Relaxed structures: P63/mmc SrAgP(10-12) on R-3m NaN3(01-12)

2 cells of SrAgP(10-12) on 5 of NaN3(01-12), with [1-210] along [4-3-11]; the film is strained by +3.2% and −4.4% in the plane and +0.6% along its normal. The learned potential PET-MAD placed the film on the substrate, for up to three pairs of terminations. DFT then relaxed up to 6 Å on each side of the interface, with the rest of the substrate held and the rest of the film rigid, and the same atoms of each slab alone.

The interface (32 Ag, 105 N, 35 Na, 32 P and 32 Sr atoms), relaxed in r2SCAN+rVV10:
236
Lattice="-7.1029 5.4821 0 -3.5514 -10.9642 0 0 0 53.76" pbc="T T F"
N -5.342 -8.604 6.546
N -8.893 -3.121 6.546
N -5.342 -3.121 6.546
N -1.79 -3.121 6.546
N -5.342 2.361 6.546
N -8.888 -4.25 6.839
N -5.337 -4.25 6.839
N -1.785 -4.25 6.839
N -5.337 1.232 6.839
N -1.785 1.232 6.839
Na -7.113 -7.015 6.881
Na -3.562 -7.015 6.881
Na -7.113 -1.533 6.881
Na -3.562 -1.533 6.881
Na -7.113 3.949 6.881
N -8.884 -5.391 7.134
N -5.333 -5.391 7.134
N -1.782 -5.391 7.134
N -5.333 0.091 7.134
N -1.782 0.091 7.134
N -7.114 -7.394 9.322
N -3.562 -7.394 9.322
N -7.114 -1.912 9.322
N -3.562 -1.912 9.322
N -7.114 3.57 9.322
N -3.556 -8.499 9.705
Na -8.883 -5.756 9.657
Na -5.331 -5.756 9.657
N -7.107 -3.017 9.705
N -3.556 -3.017 9.705
Na -8.883 -0.273 9.657
Na -5.331 -0.273 9.657
Na -1.78 -0.273 9.657
N -7.107 2.465 9.705
N -3.556 2.465 9.705
N -3.549 -9.606 10.093
N -7.1 -4.123 10.093
N -3.549 -4.123 10.093
N -7.1 1.359 10.093
N -3.549 1.359 10.093
N -8.879 -6.249 12.098
N -5.327 -6.249 12.098
N -8.879 -0.767 12.098
N -5.327 -0.767 12.098
N -1.776 -0.767 12.098
Na -3.551 -10.084 12.539
N -5.327 -7.343 12.539
Na -7.103 -4.602 12.539
Na -3.551 -4.602 12.539
N -8.879 -1.86 12.539
N -5.327 -1.86 12.539
N -1.776 -1.86 12.539
Na -7.103 0.881 12.539
Na -3.551 0.881 12.539
N -5.327 3.622 12.539
N -5.327 -8.436 12.979
N -8.879 -2.954 12.979
N -5.327 -2.954 12.979
N -1.776 -2.954 12.979
N -5.327 2.528 12.979
N -3.551 -10.581 14.95
N -7.103 -5.099 14.95
N -3.551 -5.099 14.95
N -7.103 0.383 14.95
N -3.551 0.383 14.95
Na -5.327 -8.933 15.391
N -7.103 -6.192 15.391
N -3.551 -6.192 15.391
Na -8.879 -3.451 15.391
Na -5.327 -3.451 15.391
Na -1.776 -3.451 15.391
N -7.103 -0.71 15.391
N -3.551 -0.71 15.391
Na -5.327 2.031 15.391
N -7.103 4.772 15.391
N -7.103 -7.286 15.832
N -3.551 -7.286 15.832
N -7.103 -1.803 15.832
N -3.551 -1.803 15.832
N -7.103 3.679 15.832
N -5.327 -9.431 17.802
N -8.879 -3.948 17.802
N -5.327 -3.948 17.802
N -1.776 -3.948 17.802
N -5.327 1.534 17.802
Na -7.103 -7.783 18.243
Na -3.551 -7.783 18.243
N -8.879 -5.042 18.243
N -5.327 -5.042 18.243
N -1.776 -5.042 18.243
Na -7.103 -2.301 18.243
Na -3.551 -2.301 18.243
N -5.327 0.44 18.243
N -1.776 0.44 18.243
Na -7.103 3.181 18.243
N -8.879 -6.135 18.684
N -5.327 -6.135 18.684
N -8.879 -0.653 18.684
N -5.327 -0.653 18.684
N -1.776 -0.653 18.684
N -3.517 -8.253 20.725
N -3.548 -2.68 20.705
N -3.544 2.67 20.694
N -7.097 2.751 20.681
N -7.095 -2.766 20.757
N -3.559 -3.815 21.006
Na -8.845 -6.652 21.089
Na -5.345 -6.613 21.1
N -7.125 -3.877 21.139
Na -8.852 -1.073 21.115
Na -1.752 -1.067 21.129
N -7.091 1.658 21.112
N -3.486 -9.346 21.15
Na -5.336 -1.091 21.166
N -3.537 1.591 21.161
N -3.57 -4.945 21.309
N -7.147 -4.982 21.528
N -3.462 -10.439 21.577
N -3.529 0.52 21.633
N -7.088 0.572 21.552
N -1.656 -1.369 23.541
N -5.366 -6.907 23.569
N -5.25 -3.338 23.573
N -8.927 -1.214 23.576
N -5.162 2.276 23.6
Na -3.655 -5.169 23.741
N -8.886 -2.345 23.88
Na -3.47 -10.705 24.03
N -1.901 -2.429 23.968
N -5.46 -2.257 23.958
N -5.254 -7.936 24.115
Na -6.925 -4.965 24.098
Na -7.123 0.74 24.128
N -5.091 3.312 24.123
N -8.832 -3.471 24.217
N -5.661 -1.157 24.34
Na -3.551 0.314 24.329
N -2.14 -3.49 24.41
N -5.156 -8.963 24.681
N -8.583 -6.594 24.657
Ag -8.319 -3.303 26.769
Ag -4.697 -6.007 26.865
P -3.025 -0.811 26.963
P -6.617 1.853 26.96
Sr -2.542 -3.771 27.067
Sr -6.083 -1.094 27.069
Sr -4.662 -9.321 27.334
Sr -8.188 -6.643 27.313
P -6.197 -4.271 27.491
P -2.62 -7.004 27.586
Ag -0.656 -1.453 27.596
Ag -4.261 1.272 27.653
Ag -4.946 -3 29.417
Ag -8.472 -0.218 29.422
P -10.24 -5.685 29.545
P -6.694 -8.418 29.565
Sr -8.257 -3.322 30.019
Sr -2.924 -0.619 30.016
Sr -6.477 2.132 30.018
Sr -4.68 -6.082 30.078
P -2.696 -3.763 30.45
P -6.239 -1.037 30.447
Ag -4.424 -9.206 30.505
Ag -7.976 -6.445 30.5
Ag -1.59 -2.452 32.344
Ag -5.142 0.289 32.344
P -3.331 -7.938 32.365
P -6.883 -5.197 32.365
Sr -6.637 -8.306 32.818
Sr -10.188 -5.565 32.818
Sr -4.861 -2.825 32.819
Sr -8.412 -0.084 32.819
Ag -4.577 -5.94 33.292
Ag -8.129 -3.199 33.292
P -2.838 -0.452 33.272
P -6.39 2.289 33.272
P -3.475 -4.678 35.179
P -7.026 -1.937 35.179
Ag -1.734 0.809 35.159
Ag -5.285 3.55 35.159
Sr -3.228 -7.787 35.633
Sr -6.78 -5.046 35.633
Sr -1.453 -2.305 35.634
Sr -5.004 0.436 35.634
P -6.533 -8.155 36.087
P -10.085 -5.414 36.087
Ag -4.721 -2.68 36.107
Ag -8.272 0.061 36.107
Ag -5.428 -6.895 37.974
Ag -8.98 -4.154 37.974
P -3.618 -1.417 37.994
P -7.169 1.324 37.994
Sr -3.372 -4.526 38.448
Sr -6.923 -1.785 38.448
Sr -1.596 0.955 38.449
Sr -5.147 3.696 38.449
P -3.125 -7.636 38.902
P -6.676 -4.895 38.902
Ag -1.312 -2.16 38.922
Ag -4.864 0.581 38.922
Ag -5.571 -3.634 40.789
Ag -9.123 -0.893 40.789
P -3.761 1.843 40.809
P -7.312 4.584 40.809
Sr -5.29 -6.748 41.264
Sr -8.842 -4.007 41.264
Sr -3.515 -1.266 41.262
Sr -7.066 1.475 41.262
P -3.268 -4.375 41.717
P -6.819 -1.634 41.717
Ag -1.456 1.1 41.737
Ag -5.007 3.841 41.737
Ag -2.16 -3.087 43.549
Ag -5.711 -0.346 43.549
P -3.894 -8.531 43.616
P -7.446 -5.79 43.616
Sr -5.444 -3.483 43.994
Sr -8.995 -0.742 43.994
Sr -3.644 2.03 44.062
Sr -7.195 4.771 44.062
P -3.441 -1.123 44.516
P -6.992 1.618 44.516
Ag -5.193 -6.575 44.668
Ag -8.744 -3.834 44.668
P -3.974 -5.283 46.541
P -7.526 -2.542 46.541
Ag -2.312 0.164 46.467
Ag -5.864 2.905 46.467
Sr -1.928 -2.881 46.727
Sr -5.479 -0.14 46.727
Sr -3.979 -8.491 47.025
Sr -7.53 -5.75 47.025
Ag -5.37 -3.437 47.135
Ag -8.922 -0.696 47.135
P -3.502 2.265 47.111
P -7.053 5.006 47.111

The strained slab of P63/mmc SrAgP(10-12) alone (32 Ag, 32 P and 32 Sr atoms), relaxed in r2SCAN+rVV10:
96
Lattice="-7.1029 5.4821 0 -3.5514 -10.9642 0 0 0 33.6" pbc="T T F"
Ag -4.688 -6 6.65
Ag -8.239 -3.259 6.65
P -3.02 -0.799 6.726
P -6.571 1.942 6.725
Sr -2.507 -3.737 6.769
Sr -6.059 -0.996 6.769
Sr -4.599 -9.349 7.114
Sr -8.15 -6.608 7.114
P -2.593 -6.98 7.319
P -6.144 -4.239 7.319
Ag -0.658 -1.434 7.413
Ag -4.209 1.307 7.413
Ag -4.88 -2.915 9.156
Ag -8.432 -0.174 9.156
P -6.638 -8.369 9.321
P -10.189 -5.628 9.321
Sr -4.638 -6.012 9.834
Sr -8.189 -3.272 9.834
Sr -2.883 -0.565 9.78
Sr -6.435 2.176 9.78
P -2.644 -3.718 10.211
P -6.196 -0.977 10.211
Ag -4.37 -9.14 10.268
Ag -7.922 -6.4 10.268
P -3.272 -7.875 12.126
P -6.824 -5.134 12.126
Ag -1.531 -2.388 12.106
Ag -5.083 0.353 12.106
Sr -6.577 -8.243 12.579
Sr -10.129 -5.502 12.579
Sr -4.802 -2.761 12.581
Sr -8.353 -0.02 12.581
P -2.779 -0.388 13.034
P -6.331 2.353 13.034
Ag -4.518 -5.877 13.054
Ag -8.07 -3.136 13.054
P -3.415 -4.615 14.941
P -6.967 -1.873 14.941
Ag -1.674 0.872 14.921
Ag -5.226 3.613 14.921
Sr -3.169 -7.724 15.394
Sr -6.721 -4.983 15.394
Sr -1.393 -2.242 15.395
Sr -4.945 0.499 15.395
P -6.474 -8.092 15.848
P -10.025 -5.351 15.848
Ag -4.661 -2.617 15.869
Ag -8.213 0.124 15.869
Ag -5.369 -6.832 17.736
Ag -8.92 -4.09 17.736
P -3.559 -1.354 17.756
P -7.11 1.387 17.756
Sr -3.312 -4.463 18.209
Sr -6.864 -1.722 18.209
Sr -1.537 1.019 18.21
Sr -5.088 3.76 18.21
P -3.066 -7.573 18.663
P -6.617 -4.832 18.663
Ag -1.253 -2.097 18.683
Ag -4.804 0.644 18.683
Ag -5.512 -3.571 20.551
Ag -9.064 -0.83 20.551
P -3.702 1.907 20.571
P -7.253 4.648 20.571
Sr -5.231 -6.685 21.025
Sr -8.783 -3.944 21.025
Sr -3.456 -1.203 21.024
Sr -7.007 1.538 21.024
Ag -4.948 -9.801 21.498
Ag -8.499 -7.06 21.498
P -3.209 -4.312 21.478
P -6.76 -1.571 21.478
Ag -2.101 -3.024 23.31
Ag -5.652 -0.283 23.31
P -3.835 -8.467 23.378
P -7.387 -5.726 23.378
Sr -5.385 -3.42 23.756
Sr -8.936 -0.679 23.756
Sr -3.584 2.093 23.823
Sr -7.136 4.834 23.823
P -3.382 -1.06 24.278
P -6.933 1.681 24.278
Ag -5.133 -6.512 24.43
Ag -8.685 -3.771 24.43
Ag -2.253 0.228 26.229
Ag -5.805 2.969 26.229
P -3.915 -5.219 26.302
P -7.467 -2.478 26.302
Sr -1.868 -2.818 26.489
Sr -5.42 -0.077 26.489
Sr -3.919 -8.427 26.786
Sr -7.471 -5.686 26.786
Ag -5.311 -3.374 26.896
Ag -8.862 -0.633 26.896
P -3.442 2.328 26.872
P -6.994 5.069 26.872
